Relaxed surfaces of NaBiSeTe (R3m)

Miller indices refer to the conventional cell with roughly a = 4.3 Å, c = 21.8 Å. A slab's termination, or an adsorbate's site, needn't be the most stable one. Unless it was free, the lattice is the bulk crystal's, which may come from another functional.

A (10-14) slab (5 Bi, 5 Na, 5 Se and 5 Te atoms), relaxed in r2SCAN+rVV10 with the first 4 atoms held:
20
Lattice="4.3146 0 0 0 8.8028 0 0 0 27.3227" pbc="T T F"
Te 2.157 2.395 13.592
Bi 0 4.627 13.571
Se 2.157 6.695 13.662
Na 0 8.765 13.752
Te 2.157 7.027 7.333
Bi 0 0.33 7.563
Se 2.157 2.556 7.577
Na 0 4.594 7.578
Bi 2.157 2.655 10.382
Te 0 0.371 10.487
Se 0 4.666 10.594
Na 2.157 6.731 10.562
Te 0 4.489 16.67
Se 0 0.016 16.826
Na 2.157 2.073 16.789
Bi 2.157 6.637 16.757
Bi 0 0.164 19.553
Se 2.157 2.094 19.703
Na 0 4.17 19.839
Te 2.157 6.608 19.785

A (11-20) slab (7 Bi, 7 Na, 7 Se and 7 Te atoms), relaxed in r2SCAN+rVV10:
28
Lattice="7.4731 0 0 2.491 7.2573 0 0 0 27.7639" pbc="T T F"
Te 2.471 2.052 7.263
Na 7.419 0.008 7.444
Se 7.425 5.528 7.512
Bi 5.078 3.977 7.644
Bi 8.764 3.792 9.316
Na 3.69 0.051 9.452
Se 3.772 5.529 9.453
Te 6.225 2.055 9.551
Te 2.486 2.02 11.735
Bi 5.016 3.908 11.804
Se 7.443 5.551 11.757
Na 2.489 7.167 11.756
Te 6.235 2.05 13.882
Bi 8.697 3.914 13.882
Se 3.749 5.531 13.882
Na 6.225 7.225 13.882
Te 2.486 2.02 16.029
Bi 5.016 3.908 15.96
Se 7.443 5.551 16.007
Na 2.489 7.167 16.008
Te 6.225 2.055 18.212
Na 3.69 0.051 18.311
Se 3.772 5.529 18.311
Bi 8.764 3.792 18.448
Bi 5.078 3.977 20.12
Na 7.419 0.008 20.319
Se 7.425 5.528 20.252
Te 2.471 2.052 20.501

A (10-17) slab (7 Bi, 7 Na, 7 Se and 7 Te atoms), relaxed in r2SCAN+rVV10 with the first 12 atoms held:
28
Lattice="4.3146 0 0 -2.1573 11.3439 0 0 0 30.7394" pbc="T T F"
Na 0 5.714 12.191
Se 2.157 3.697 12.667
Bi 0 1.682 13.141
Te 0 10.884 13.767
Na 2.157 8.586 14.581
Se 0 6.569 15.058
Bi 2.157 4.554 15.531
Te 0 2.412 16.158
Na 2.157 0.114 16.972
Se 2.157 9.441 17.448
Bi 0 7.426 17.922
Te 2.157 5.284 18.548
Na 2.157 10.99 7.565
Se 0 9.266 7.881
Bi 2.157 7.163 8.517
Te 0 5.072 8.857
Na 2.157 2.967 9.919
Se 0 0.88 10.116
Bi 0 10.244 10.676
Te 2.157 8.054 11.307
Na 0 3.009 19.479
Se 2.157 0.968 19.892
Bi 2.157 10.2 20.533
Te 0 8.049 20.939
Na 2.157 5.668 21.864
Se 0 3.77 22.217
Bi 2.157 1.774 22.531
Te 2.157 10.978 23.355

A (21-34) slab (8 Bi, 8 Na, 8 Se and 8 Te atoms), relaxed in r2SCAN+rVV10 with the first 16 atoms held:
32
Lattice="7.6729 0 0 2.4262 11.1546 0 0 0 24.4693" pbc="T T F"
Bi 5.308 5.521 10.144
Na 7.629 0.009 10.224
Se 6.467 2.766 10.184
Te 3.961 8.317 10.153
Te 2.748 1.071 11.52
Bi 6.521 9.43 11.511
Na 1.17 3.918 11.591
Se 7.68 6.674 11.552
Bi 5.308 2.183 12.878
Te 3.961 4.98 12.888
Se 8.893 10.582 12.919
Na 2.383 7.826 12.958
Bi 6.521 6.092 14.245
Na 1.17 0.58 14.325
Se 7.68 3.336 14.286
Te 5.174 8.888 14.255
Te 1.385 0.532 7.421
Na 7.728 3.428 7.646
Se 6.473 6.175 7.59
Bi 5.482 8.768 7.658
Te 2.758 4.481 8.747
Bi 3.659 1.7 8.762
Se 7.618 9.942 8.78
Na 8.796 7.203 8.896
Se 8.926 7.263 15.538
Bi 8.082 9.907 15.525
Te 3.981 1.636 15.69
Na 2.662 4.644 15.701
Bi 6.438 2.789 16.683
Na 3.578 8.331 16.888
Se 2.465 11.064 16.852
Te 5.354 5.567 17.04
